Relaxed structures from a DFT study of these cases:
- a single Ir adatom on Ru(0001)
- a 2-atom Ir cluster on Ru(0001)
- a 3-atom Ir cluster on Ru(0001)
- a 4-atom Ir cluster on Ru(0001)
- a 5-atom Ir cluster on Ru(0001)
- a 6-atom Ir cluster on Ru(0001)

They can include metastable forms and reference structures, such as a clean host or a free molecule. Learned potentials proposed many of the starting structures, and made any amorphous part.

A slab (Ir3Ru64), relaxed in RPBE with the first 32 atoms held:
67
Lattice="10.9376 0 0 5.4688 9.4723 0 0 0 25.2491" pbc="T T F"
Ru 0 0 2.028
Ru 2.735 0 2.028
Ru 5.469 0 2.028
Ru 8.203 0 2.028
Ru 1.367 2.368 2.028
Ru 4.102 2.368 2.028
Ru 6.837 2.368 2.028
Ru 9.57 2.368 2.028
Ru 2.735 4.737 2.028
Ru 5.469 4.737 2.028
Ru 8.203 4.737 2.028
Ru 10.937 4.737 2.028
Ru 4.102 7.104 2.028
Ru 6.836 7.104 2.028
Ru 9.57 7.104 2.028
Ru 12.305 7.104 2.028
Ru 2.735 1.579 4.185
Ru 5.469 1.579 4.185
Ru 8.203 1.579 4.185
Ru 10.937 1.579 4.185
Ru 4.102 3.947 4.185
Ru 6.836 3.947 4.185
Ru 9.57 3.947 4.185
Ru 12.305 3.947 4.185
Ru 5.469 6.315 4.185
Ru 8.203 6.315 4.185
Ru 10.937 6.315 4.185
Ru 13.672 6.315 4.185
Ru 6.837 8.683 4.185
Ru 9.57 8.683 4.185
Ru 12.305 8.683 4.185
Ru 15.039 8.683 4.185
Ru 0.002 0.003 6.335
Ru 8.196 0.001 6.325
Ru 1.372 2.358 6.335
Ru 4.094 2.376 6.343
Ru 6.836 2.368 6.334
Ru 9.567 2.367 6.33
Ru 2.741 4.734 6.337
Ru 5.466 4.73 6.324
Ru 8.2 4.734 6.33
Ru 10.935 4.734 6.325
Ru 4.113 7.111 6.315
Ru 6.839 7.105 6.335
Ru 9.564 7.114 6.335
Ru 12.307 7.111 6.337
Ru 10.941 9.462 6.343
Ru 8.196 9.468 6.356
Ru 2.736 1.577 8.436
Ru 5.469 1.579 8.416
Ru 8.192 1.56 8.412
Ru 10.93 1.589 8.41
Ru 6.815 3.947 8.412
Ru 9.555 3.938 8.422
Ru 5.471 6.328 8.407
Ru 8.209 6.303 8.41
Ru 6.819 8.673 8.415
Ru 9.569 8.685 8.436
Ru 15.051 8.678 8.407
Ru 12.186 3.839 8.48
Ru 4.169 3.903 8.502
Ru 10.785 6.266 8.48
Ru 13.788 6.382 8.451
Ru 12.301 8.763 8.502
Ir 13.54 4.69 10.317
Ir 12.199 7.013 10.318
Ir 13.112 5.991 12.29

A slab (Ir3Ru64), relaxed in PBEsol with the first 32 atoms held:
67
Lattice="10.7644 0 0 5.3822 9.3222 0 0 0 24.8492" pbc="T T F"
Ru 0 0 1.996
Ru 2.692 0 1.996
Ru 5.382 0 1.996
Ru 8.073 0 1.996
Ru 1.345 2.33 1.996
Ru 4.037 2.33 1.996
Ru 6.728 2.33 1.996
Ru 9.419 2.33 1.996
Ru 2.692 4.662 1.996
Ru 5.382 4.662 1.996
Ru 8.073 4.662 1.996
Ru 10.764 4.662 1.996
Ru 4.037 6.992 1.996
Ru 6.728 6.992 1.996
Ru 9.419 6.992 1.996
Ru 12.11 6.992 1.996
Ru 2.692 1.554 4.119
Ru 5.382 1.554 4.119
Ru 8.073 1.554 4.119
Ru 10.764 1.554 4.119
Ru 4.037 3.884 4.119
Ru 6.728 3.884 4.119
Ru 9.419 3.884 4.119
Ru 12.11 3.884 4.119
Ru 5.382 6.215 4.119
Ru 8.073 6.215 4.119
Ru 10.764 6.215 4.119
Ru 13.456 6.215 4.119
Ru 6.728 8.546 4.119
Ru 9.419 8.546 4.119
Ru 12.11 8.546 4.119
Ru 14.801 8.546 4.119
Ru 0.001 0.003 6.236
Ru 8.068 0.001 6.226
Ru 1.351 2.32 6.235
Ru 4.03 2.337 6.243
Ru 6.728 2.33 6.234
Ru 9.415 2.33 6.231
Ru 2.697 4.66 6.239
Ru 5.38 4.656 6.226
Ru 8.071 4.658 6.231
Ru 10.761 4.66 6.225
Ru 4.049 6.999 6.216
Ru 6.731 6.992 6.237
Ru 9.413 7.002 6.236
Ru 12.111 6.997 6.239
Ru 10.767 9.313 6.243
Ru 8.068 9.32 6.257
Ru 8.065 1.539 8.286
Ru 2.693 1.555 8.31
Ru 5.381 1.553 8.29
Ru 10.756 1.561 8.283
Ru 11.994 3.783 8.346
Ru 6.71 3.885 8.285
Ru 9.402 3.875 8.294
Ru 5.385 6.227 8.283
Ru 8.076 6.204 8.283
Ru 10.618 6.165 8.346
Ru 13.568 6.28 8.318
Ru 6.713 8.537 8.288
Ru 9.421 8.546 8.31
Ru 14.813 8.542 8.283
Ru 4.105 3.843 8.367
Ru 12.108 8.626 8.367
Ir 13.333 4.617 10.157
Ir 12.01 6.908 10.158
Ir 12.956 5.926 12.088

A slab (Ir4Ru64), relaxed in r2SCAN+rVV10 with the first 32 atoms held:
68
Lattice="10.7864 0 0 5.3932 9.3413 0 0 0 24.9" pbc="T T F"
Ru 0 0 2
Ru 2.697 0 2
Ru 5.393 0 2
Ru 8.09 0 2
Ru 1.348 2.335 2
Ru 4.045 2.335 2
Ru 6.742 2.335 2
Ru 9.438 2.335 2
Ru 2.697 4.671 2
Ru 5.393 4.671 2
Ru 8.09 4.671 2
Ru 10.786 4.671 2
Ru 4.045 7.006 2
Ru 6.742 7.006 2
Ru 9.438 7.006 2
Ru 12.135 7.006 2
Ru 2.697 1.557 4.127
Ru 5.393 1.557 4.127
Ru 8.09 1.557 4.127
Ru 10.786 1.557 4.127
Ru 4.045 3.892 4.127
Ru 6.742 3.892 4.127
Ru 9.438 3.892 4.127
Ru 12.135 3.892 4.127
Ru 5.393 6.228 4.127
Ru 8.09 6.228 4.127
Ru 10.786 6.228 4.127
Ru 13.483 6.228 4.127
Ru 6.742 8.563 4.127
Ru 9.438 8.563 4.127
Ru 12.135 8.563 4.127
Ru 14.831 8.563 4.127
Ru 0.002 0.004 6.246
Ru 5.382 0.019 6.239
Ru 8.107 0.014 6.235
Ru 4.051 2.322 6.244
Ru 6.738 2.333 6.239
Ru 2.695 4.661 6.225
Ru 5.395 4.675 6.24
Ru 8.091 4.677 6.249
Ru 10.781 4.657 6.239
Ru 4.048 7.007 6.248
Ru 6.738 7.006 6.247
Ru 12.143 6.993 6.23
Ru 2.689 0.006 6.251
Ru 9.441 2.333 6.254
Ru 12.129 2.338 6.253
Ru 9.43 7.001 6.253
Ru 10.782 1.543 8.305
Ru 2.689 1.565 8.309
Ru 8.09 1.561 8.31
Ru 4.049 3.872 8.292
Ru 6.724 3.917 8.304
Ru 9.438 3.896 8.304
Ru 12.151 3.906 8.293
Ru 13.425 6.133 8.332
Ru 6.747 8.553 8.315
Ru 12.198 8.604 8.322
Ru 5.4 1.597 8.367
Ru 10.815 6.134 8.362
Ru 5.474 6.177 8.381
Ru 8.036 6.206 8.39
Ru 9.362 8.619 8.358
Ru 14.844 8.725 8.392
Ir 14.717 7.157 10.186
Ir 9.553 7.048 10.296
Ir 12.181 7.11 10.325
Ir 10.802 9.268 10.289

A slab (Ir4Ru64), relaxed in r2SCAN+rVV10 with the first 32 atoms held:
68
Lattice="10.7864 0 0 5.3932 9.3413 0 0 0 24.9" pbc="T T F"
Ru 0 0 2
Ru 2.697 0 2
Ru 5.393 0 2
Ru 8.09 0 2
Ru 1.348 2.335 2
Ru 4.045 2.335 2
Ru 6.742 2.335 2
Ru 9.438 2.335 2
Ru 2.697 4.671 2
Ru 5.393 4.671 2
Ru 8.09 4.671 2
Ru 10.786 4.671 2
Ru 4.045 7.006 2
Ru 6.742 7.006 2
Ru 9.438 7.006 2
Ru 12.135 7.006 2
Ru 2.697 1.557 4.127
Ru 5.393 1.557 4.127
Ru 8.09 1.557 4.127
Ru 10.786 1.557 4.127
Ru 4.045 3.892 4.127
Ru 6.742 3.892 4.127
Ru 9.438 3.892 4.127
Ru 12.135 3.892 4.127
Ru 5.393 6.228 4.127
Ru 8.09 6.228 4.127
Ru 10.786 6.228 4.127
Ru 13.483 6.228 4.127
Ru 6.742 8.563 4.127
Ru 9.438 8.563 4.127
Ru 12.135 8.563 4.127
Ru 14.831 8.563 4.127
Ru 5.395 0.002 6.234
Ru 10.787 4.645 6.23
Ru 2.699 4.672 6.234
Ru 8.091 4.672 6.234
Ru 9.416 7.02 6.23
Ru 12.16 7.021 6.229
Ru 0.003 0.002 6.277
Ru 4.048 2.337 6.251
Ru 6.743 2.336 6.251
Ru 9.445 2.336 6.258
Ru 12.132 2.336 6.258
Ru 5.395 4.672 6.25
Ru 6.745 7.012 6.258
Ru 14.831 7.012 6.258
Ru 8.089 9.339 6.258
Ru 13.488 9.339 6.258
Ru 10.788 6.229 8.222
Ru 5.396 1.541 8.306
Ru 2.707 1.563 8.305
Ru 8.083 1.563 8.305
Ru 10.788 1.567 8.33
Ru 4.032 3.903 8.306
Ru 6.756 3.901 8.305
Ru 5.395 6.219 8.305
Ru 6.751 8.56 8.33
Ru 14.827 8.561 8.329
Ru 9.378 3.837 8.368
Ru 12.197 3.838 8.368
Ru 8.012 6.204 8.368
Ru 13.563 6.205 8.369
Ru 9.422 8.644 8.369
Ru 12.155 8.644 8.369
Ir 10.787 4.677 10.223
Ir 9.443 7.003 10.224
Ir 12.131 7.003 10.224
Ir 10.786 6.227 12.146

A slab (Ir4Ru64), relaxed in RPBE with the first 32 atoms held:
68
Lattice="10.9376 0 0 5.4688 9.4723 0 0 0 25.2491" pbc="T T F"
Ru 0 0 2.028
Ru 2.735 0 2.028
Ru 5.469 0 2.028
Ru 8.203 0 2.028
Ru 1.367 2.368 2.028
Ru 4.102 2.368 2.028
Ru 6.837 2.368 2.028
Ru 9.57 2.368 2.028
Ru 2.735 4.737 2.028
Ru 5.469 4.737 2.028
Ru 8.203 4.737 2.028
Ru 10.937 4.737 2.028
Ru 4.102 7.104 2.028
Ru 6.836 7.104 2.028
Ru 9.57 7.104 2.028
Ru 12.305 7.104 2.028
Ru 2.735 1.579 4.185
Ru 5.469 1.579 4.185
Ru 8.203 1.579 4.185
Ru 10.937 1.579 4.185
Ru 4.102 3.947 4.185
Ru 6.836 3.947 4.185
Ru 9.57 3.947 4.185
Ru 12.305 3.947 4.185
Ru 5.469 6.315 4.185
Ru 8.203 6.315 4.185
Ru 10.937 6.315 4.185
Ru 13.672 6.315 4.185
Ru 6.837 8.683 4.185
Ru 9.57 8.683 4.185
Ru 12.305 8.683 4.185
Ru 15.039 8.683 4.185
Ru 0.002 0.004 6.332
Ru 2.726 0.006 6.338
Ru 5.458 0.019 6.325
Ru 8.22 0.014 6.322
Ru 4.108 2.355 6.331
Ru 6.833 2.365 6.326
Ru 9.573 2.366 6.341
Ru 12.299 2.371 6.339
Ru 2.732 4.726 6.311
Ru 5.471 4.741 6.327
Ru 8.204 4.743 6.336
Ru 10.932 4.722 6.325
Ru 4.104 7.105 6.335
Ru 6.833 7.104 6.334
Ru 9.562 7.099 6.34
Ru 12.313 7.091 6.317
Ru 2.727 1.587 8.422
Ru 8.203 1.583 8.423
Ru 10.933 1.565 8.418
Ru 4.106 3.926 8.405
Ru 6.819 3.972 8.417
Ru 9.57 3.951 8.417
Ru 12.321 3.961 8.406
Ru 13.613 6.219 8.445
Ru 6.841 8.673 8.428
Ru 12.369 8.724 8.435
Ru 5.475 1.62 8.481
Ru 10.966 6.22 8.476
Ru 5.55 6.264 8.495
Ru 8.149 6.293 8.504
Ru 9.493 8.74 8.471
Ru 15.052 8.848 8.506
Ir 14.923 7.257 10.325
Ir 9.687 7.147 10.437
Ir 10.953 9.398 10.43
Ir 12.352 7.21 10.466

A slab (Ir4Ru64), relaxed in PBEsol with the first 32 atoms held:
68
Lattice="10.7644 0 0 5.3822 9.3222 0 0 0 24.8492" pbc="T T F"
Ru 0 0 1.996
Ru 2.692 0 1.996
Ru 5.382 0 1.996
Ru 8.073 0 1.996
Ru 1.345 2.33 1.996
Ru 4.037 2.33 1.996
Ru 6.728 2.33 1.996
Ru 9.419 2.33 1.996
Ru 2.692 4.662 1.996
Ru 5.382 4.662 1.996
Ru 8.073 4.662 1.996
Ru 10.764 4.662 1.996
Ru 4.037 6.992 1.996
Ru 6.728 6.992 1.996
Ru 9.419 6.992 1.996
Ru 12.11 6.992 1.996
Ru 2.692 1.554 4.119
Ru 5.382 1.554 4.119
Ru 8.073 1.554 4.119
Ru 10.764 1.554 4.119
Ru 4.037 3.884 4.119
Ru 6.728 3.884 4.119
Ru 9.419 3.884 4.119
Ru 12.11 3.884 4.119
Ru 5.382 6.215 4.119
Ru 8.073 6.215 4.119
Ru 10.764 6.215 4.119
Ru 13.456 6.215 4.119
Ru 6.728 8.546 4.119
Ru 9.419 8.546 4.119
Ru 12.11 8.546 4.119
Ru 14.801 8.546 4.119
Ru 0.003 0.004 6.234
Ru 2.683 0.005 6.239
Ru 5.372 0.017 6.226
Ru 8.089 0.014 6.223
Ru 4.042 2.32 6.234
Ru 6.725 2.329 6.229
Ru 9.421 2.329 6.242
Ru 12.105 2.333 6.241
Ru 10.759 4.648 6.227
Ru 2.69 4.652 6.215
Ru 5.384 4.665 6.229
Ru 8.074 4.666 6.238
Ru 4.04 6.992 6.237
Ru 6.724 6.992 6.237
Ru 9.411 6.986 6.241
Ru 12.119 6.98 6.219
Ru 10.762 1.543 8.287
Ru 2.684 1.563 8.293
Ru 5.389 1.593 8.347
Ru 8.073 1.56 8.294
Ru 4.039 3.864 8.281
Ru 6.712 3.906 8.289
Ru 9.419 3.886 8.291
Ru 12.125 3.895 8.279
Ru 10.79 6.123 8.343
Ru 13.403 6.123 8.315
Ru 6.73 8.536 8.303
Ru 9.345 8.599 8.34
Ru 12.173 8.588 8.306
Ru 5.457 6.168 8.363
Ru 8.027 6.196 8.367
Ru 14.814 8.699 8.372
Ir 14.684 7.141 10.173
Ir 9.538 7.032 10.279
Ir 12.156 7.095 10.303
Ir 10.778 9.253 10.268

A slab (Ir4Ru64), relaxed in RPBE with the first 32 atoms held:
68
Lattice="10.9376 0 0 5.4688 9.4723 0 0 0 25.2491" pbc="T T F"
Ru 0 0 2.028
Ru 2.735 0 2.028
Ru 5.469 0 2.028
Ru 8.203 0 2.028
Ru 1.367 2.368 2.028
Ru 4.102 2.368 2.028
Ru 6.837 2.368 2.028
Ru 9.57 2.368 2.028
Ru 2.735 4.737 2.028
Ru 5.469 4.737 2.028
Ru 8.203 4.737 2.028
Ru 10.937 4.737 2.028
Ru 4.102 7.104 2.028
Ru 6.836 7.104 2.028
Ru 9.57 7.104 2.028
Ru 12.305 7.104 2.028
Ru 2.735 1.579 4.185
Ru 5.469 1.579 4.185
Ru 8.203 1.579 4.185
Ru 10.937 1.579 4.185
Ru 4.102 3.947 4.185
Ru 6.836 3.947 4.185
Ru 9.57 3.947 4.185
Ru 12.305 3.947 4.185
Ru 5.469 6.315 4.185
Ru 8.203 6.315 4.185
Ru 10.937 6.315 4.185
Ru 13.672 6.315 4.185
Ru 6.837 8.683 4.185
Ru 9.57 8.683 4.185
Ru 12.305 8.683 4.185
Ru 15.039 8.683 4.185
Ru 5.471 0.002 6.321
Ru 4.104 2.37 6.337
Ru 6.838 2.369 6.337
Ru 9.577 2.369 6.345
Ru 12.302 2.369 6.345
Ru 2.737 4.738 6.321
Ru 5.471 4.737 6.337
Ru 8.204 4.737 6.32
Ru 10.939 4.71 6.316
Ru 6.84 7.11 6.345
Ru 9.548 7.119 6.316
Ru 12.33 7.119 6.315
Ru 15.039 7.11 6.345
Ru 8.203 9.47 6.345
Ru 13.677 9.469 6.345
Ru 0.003 0.002 6.364
Ru 10.939 6.316 8.334
Ru 2.745 1.585 8.418
Ru 5.471 1.563 8.419
Ru 8.197 1.585 8.418
Ru 10.94 1.589 8.443
Ru 4.089 3.957 8.419
Ru 6.851 3.956 8.418
Ru 5.47 6.306 8.418
Ru 6.845 8.68 8.443
Ru 15.035 8.681 8.442
Ru 9.51 3.891 8.482
Ru 12.368 3.892 8.482
Ru 8.124 6.291 8.482
Ru 13.753 6.292 8.483
Ru 9.554 8.765 8.483
Ru 12.325 8.765 8.483
Ir 10.938 4.742 10.363
Ir 9.575 7.101 10.364
Ir 12.301 7.102 10.364
Ir 10.937 6.314 12.313

A slab (Ir4Ru64), relaxed in PBEsol with the first 32 atoms held:
68
Lattice="10.7644 0 0 5.3822 9.3222 0 0 0 24.8492" pbc="T T F"
Ru 0 0 1.996
Ru 2.692 0 1.996
Ru 5.382 0 1.996
Ru 8.073 0 1.996
Ru 1.345 2.33 1.996
Ru 4.037 2.33 1.996
Ru 6.728 2.33 1.996
Ru 9.419 2.33 1.996
Ru 2.692 4.662 1.996
Ru 5.382 4.662 1.996
Ru 8.073 4.662 1.996
Ru 10.764 4.662 1.996
Ru 4.037 6.992 1.996
Ru 6.728 6.992 1.996
Ru 9.419 6.992 1.996
Ru 12.11 6.992 1.996
Ru 2.692 1.554 4.119
Ru 5.382 1.554 4.119
Ru 8.073 1.554 4.119
Ru 10.764 1.554 4.119
Ru 4.037 3.884 4.119
Ru 6.728 3.884 4.119
Ru 9.419 3.884 4.119
Ru 12.11 3.884 4.119
Ru 5.382 6.215 4.119
Ru 8.073 6.215 4.119
Ru 10.764 6.215 4.119
Ru 13.456 6.215 4.119
Ru 6.728 8.546 4.119
Ru 9.419 8.546 4.119
Ru 12.11 8.546 4.119
Ru 14.801 8.546 4.119
Ru 5.382 0.002 6.222
Ru 4.037 2.331 6.238
Ru 6.727 2.331 6.238
Ru 9.423 2.33 6.245
Ru 12.105 2.33 6.245
Ru 10.764 4.637 6.216
Ru 2.693 4.66 6.222
Ru 5.382 4.661 6.238
Ru 8.072 4.66 6.222
Ru 6.73 6.996 6.245
Ru 9.398 7.004 6.217
Ru 12.131 7.004 6.216
Ru 14.799 6.996 6.245
Ru 8.071 9.319 6.245
Ru 13.458 9.319 6.245
Ru 0 0 6.263
Ru 10.764 6.215 8.209
Ru 5.382 1.539 8.29
Ru 2.699 1.559 8.29
Ru 8.065 1.559 8.29
Ru 10.764 1.562 8.314
Ru 4.024 3.892 8.29
Ru 6.74 3.892 8.29
Ru 5.382 6.206 8.29
Ru 6.735 8.541 8.314
Ru 14.794 8.541 8.314
Ru 9.363 3.833 8.352
Ru 12.166 3.833 8.352
Ru 8.001 6.192 8.352
Ru 13.528 6.192 8.352
Ru 9.402 8.62 8.352
Ru 12.126 8.62 8.352
Ir 10.764 4.67 10.215
Ir 9.426 6.987 10.216
Ir 12.102 6.987 10.216
Ir 10.764 6.215 12.136

A slab (Ir5Ru64, net moment 1.6 μB), relaxed in r2SCAN+rVV10 with the first 32 atoms held:
69
Lattice="10.7864 0 0 5.3932 9.3413 0 0 0 24.9" pbc="T T F"
Ru 0 0 2
Ru 2.697 0 2
Ru 5.393 0 2
Ru 8.09 0 2
Ru 1.348 2.335 2
Ru 4.045 2.335 2
Ru 6.742 2.335 2
Ru 9.438 2.335 2
Ru 2.697 4.671 2
Ru 5.393 4.671 2
Ru 8.09 4.671 2
Ru 10.786 4.671 2
Ru 4.045 7.006 2
Ru 6.742 7.006 2
Ru 9.438 7.006 2
Ru 12.135 7.006 2
Ru 2.697 1.557 4.127
Ru 5.393 1.557 4.127
Ru 8.09 1.557 4.127
Ru 10.786 1.557 4.127
Ru 4.045 3.892 4.127
Ru 6.742 3.892 4.127
Ru 9.438 3.892 4.127
Ru 12.135 3.892 4.127
Ru 5.393 6.228 4.127
Ru 8.09 6.228 4.127
Ru 10.786 6.228 4.127
Ru 13.483 6.228 4.127
Ru 6.742 8.563 4.127
Ru 9.438 8.563 4.127
Ru 12.135 8.563 4.127
Ru 14.831 8.563 4.127
Ru 8.081 0.01 6.239
Ru 1.349 2.337 6.236
Ru 4.053 2.33 6.248
Ru 6.739 2.338 6.249
Ru 9.444 2.331 6.245
Ru 5.404 4.649 6.236
Ru 8.091 4.673 6.248
Ru 10.794 4.67 6.245
Ru 6.767 7.01 6.236
Ru 9.435 7.01 6.25
Ru 12.123 7.011 6.239
Ru 14.811 7.019 6.23
Ru 8.101 9.34 6.248
Ru 5.398 0 6.258
Ru 10.792 0.012 6.251
Ru 13.477 4.663 6.251
Ru 2.691 1.562 8.309
Ru 5.385 1.559 8.313
Ru 8.09 1.572 8.303
Ru 9.467 3.877 8.307
Ru 5.398 6.226 8.301
Ru 10.774 6.221 8.303
Ru 9.433 8.57 8.313
Ru 12.148 8.557 8.3
Ru 10.795 1.611 8.385
Ru 4.097 3.794 8.353
Ru 6.783 3.871 8.359
Ru 12.092 3.859 8.385
Ru 8.13 6.204 8.361
Ru 13.41 6.309 8.356
Ru 6.853 8.57 8.354
Ru 14.726 8.587 8.357
Ir 2.823 4.715 10.272
Ir 5.412 4.731 10.344
Ir 4.076 6.989 10.348
Ir 6.701 6.963 10.343
Ir 5.42 9.212 10.274

A slab (Ir5Ru64), relaxed in r2SCAN+rVV10 with the first 32 atoms held:
69
Lattice="10.7864 0 0 5.3932 9.3413 0 0 0 24.9" pbc="T T F"
Ru 0 0 2
Ru 2.697 0 2
Ru 5.393 0 2
Ru 8.09 0 2
Ru 1.348 2.335 2
Ru 4.045 2.335 2
Ru 6.742 2.335 2
Ru 9.438 2.335 2
Ru 2.697 4.671 2
Ru 5.393 4.671 2
Ru 8.09 4.671 2
Ru 10.786 4.671 2
Ru 4.045 7.006 2
Ru 6.742 7.006 2
Ru 9.438 7.006 2
Ru 12.135 7.006 2
Ru 2.697 1.557 4.127
Ru 5.393 1.557 4.127
Ru 8.09 1.557 4.127
Ru 10.786 1.557 4.127
Ru 4.045 3.892 4.127
Ru 6.742 3.892 4.127
Ru 9.438 3.892 4.127
Ru 12.135 3.892 4.127
Ru 5.393 6.228 4.127
Ru 8.09 6.228 4.127
Ru 10.786 6.228 4.127
Ru 13.483 6.228 4.127
Ru 6.742 8.563 4.127
Ru 9.438 8.563 4.127
Ru 12.135 8.563 4.127
Ru 14.831 8.563 4.127
Ru 8.088 0.004 6.242
Ru 1.348 2.333 6.24
Ru 4.043 2.32 6.242
Ru 6.743 2.333 6.241
Ru 9.439 2.333 6.246
Ru 5.412 4.68 6.235
Ru 8.09 4.673 6.247
Ru 10.782 4.672 6.248
Ru 13.462 4.672 6.222
Ru 4.067 7.022 6.219
Ru 0.009 0.008 6.256
Ru 2.7 0.009 6.262
Ru 6.742 7.002 6.253
Ru 9.442 7.01 6.262
Ru 12.124 7.013 6.254
Ru 10.793 9.328 6.273
Ru 3.987 3.92 8.25
Ru 8.076 1.54 8.311
Ru 10.803 1.567 8.305
Ru 9.43 3.885 8.303
Ru 8.102 6.225 8.318
Ru 13.575 6.235 8.294
Ru 6.741 8.558 8.307
Ru 9.432 8.575 8.338
Ru 14.862 8.571 8.3
Ru 2.632 1.508 8.372
Ru 5.489 1.477 8.387
Ru 6.834 3.863 8.37
Ru 12.11 3.893 8.362
Ru 10.65 6.148 8.392
Ru 5.402 6.314 8.36
Ru 12.157 8.636 8.389
Ir 4.052 2.34 10.211
Ir 5.419 4.639 10.21
Ir 12.064 6.815 10.192
Ir 13.491 4.82 10.387
Ir 4.104 3.842 12.149

A slab (Ir5Ru64), relaxed in RPBE with the first 32 atoms held:
69
Lattice="10.9376 0 0 5.4688 9.4723 0 0 0 25.2491" pbc="T T F"
Ru 0 0 2.028
Ru 2.735 0 2.028
Ru 5.469 0 2.028
Ru 8.203 0 2.028
Ru 1.367 2.368 2.028
Ru 4.102 2.368 2.028
Ru 6.837 2.368 2.028
Ru 9.57 2.368 2.028
Ru 2.735 4.737 2.028
Ru 5.469 4.737 2.028
Ru 8.203 4.737 2.028
Ru 10.937 4.737 2.028
Ru 4.102 7.104 2.028
Ru 6.836 7.104 2.028
Ru 9.57 7.104 2.028
Ru 12.305 7.104 2.028
Ru 2.735 1.579 4.185
Ru 5.469 1.579 4.185
Ru 8.203 1.579 4.185
Ru 10.937 1.579 4.185
Ru 4.102 3.947 4.185
Ru 6.836 3.947 4.185
Ru 9.57 3.947 4.185
Ru 12.305 3.947 4.185
Ru 5.469 6.315 4.185
Ru 8.203 6.315 4.185
Ru 10.937 6.315 4.185
Ru 13.672 6.315 4.185
Ru 6.837 8.683 4.185
Ru 9.57 8.683 4.185
Ru 12.305 8.683 4.185
Ru 15.039 8.683 4.185
Ru 5.47 -0.001 6.347
Ru 8.193 0.009 6.325
Ru 10.941 0.012 6.333
Ru 4.109 2.363 6.334
Ru 6.832 2.372 6.335
Ru 9.576 2.364 6.331
Ru 12.304 2.369 6.324
Ru 5.477 4.714 6.322
Ru 8.203 4.736 6.334
Ru 10.944 4.733 6.331
Ru 13.663 4.727 6.333
Ru 6.86 7.109 6.322
Ru 9.566 7.106 6.336
Ru 12.292 7.109 6.325
Ru 15.016 7.118 6.318
Ru 8.211 9.469 6.334
Ru 2.727 1.583 8.419
Ru 5.459 1.582 8.422
Ru 8.203 1.594 8.413
Ru 9.601 3.929 8.416
Ru 5.477 6.31 8.413
Ru 10.924 6.308 8.412
Ru 9.563 8.69 8.422
Ru 12.317 8.676 8.409
Ru 10.945 1.622 8.494
Ru 4.15 3.848 8.474
Ru 6.876 3.926 8.472
Ru 12.271 3.919 8.494
Ru 8.241 6.291 8.472
Ru 13.594 6.391 8.474
Ru 6.947 8.69 8.474
Ru 14.934 8.713 8.474
Ir 2.876 4.785 10.429
Ir 5.497 9.325 10.429
Ir 5.495 4.794 10.486
Ir 4.13 7.087 10.482
Ir 6.798 7.052 10.487

A slab (Ir5Ru64), relaxed in PBEsol with the first 32 atoms held:
69
Lattice="10.7644 0 0 5.3822 9.3222 0 0 0 24.8492" pbc="T T F"
Ru 0 0 1.996
Ru 2.692 0 1.996
Ru 5.382 0 1.996
Ru 8.073 0 1.996
Ru 1.345 2.33 1.996
Ru 4.037 2.33 1.996
Ru 6.728 2.33 1.996
Ru 9.419 2.33 1.996
Ru 2.692 4.662 1.996
Ru 5.382 4.662 1.996
Ru 8.073 4.662 1.996
Ru 10.764 4.662 1.996
Ru 4.037 6.992 1.996
Ru 6.728 6.992 1.996
Ru 9.419 6.992 1.996
Ru 12.11 6.992 1.996
Ru 2.692 1.554 4.119
Ru 5.382 1.554 4.119
Ru 8.073 1.554 4.119
Ru 10.764 1.554 4.119
Ru 4.037 3.884 4.119
Ru 6.728 3.884 4.119
Ru 9.419 3.884 4.119
Ru 12.11 3.884 4.119
Ru 5.382 6.215 4.119
Ru 8.073 6.215 4.119
Ru 10.764 6.215 4.119
Ru 13.456 6.215 4.119
Ru 6.728 8.546 4.119
Ru 9.419 8.546 4.119
Ru 12.11 8.546 4.119
Ru 14.801 8.546 4.119
Ru 8.062 0.009 6.228
Ru 10.767 0.011 6.234
Ru 1.346 2.33 6.227
Ru 4.042 2.324 6.236
Ru 6.725 2.333 6.239
Ru 9.423 2.328 6.233
Ru 5.391 4.639 6.222
Ru 8.074 4.66 6.236
Ru 10.769 4.659 6.233
Ru 13.447 4.653 6.234
Ru 6.751 6.995 6.222
Ru 9.415 6.993 6.238
Ru 12.097 6.996 6.228
Ru 14.779 7.004 6.218
Ru 8.081 9.321 6.236
Ru 10.766 9.321 6.248
Ru 2.685 1.557 8.297
Ru 5.375 1.556 8.298
Ru 8.073 1.568 8.289
Ru 4.077 3.791 8.337
Ru 6.77 3.864 8.346
Ru 9.445 3.869 8.293
Ru 5.386 6.212 8.277
Ru 8.112 6.188 8.345
Ru 10.752 6.208 8.289
Ru 13.38 6.284 8.34
Ru 12.119 8.54 8.286
Ru 6.83 8.556 8.338
Ru 9.413 8.551 8.298
Ru 14.703 8.575 8.34
Ru 10.771 1.593 8.363
Ru 12.08 3.859 8.362
Ir 2.822 4.707 10.267
Ir 5.401 4.719 10.316
Ir 6.687 6.945 10.317
Ir 4.066 6.975 10.32
Ir 5.408 9.185 10.266
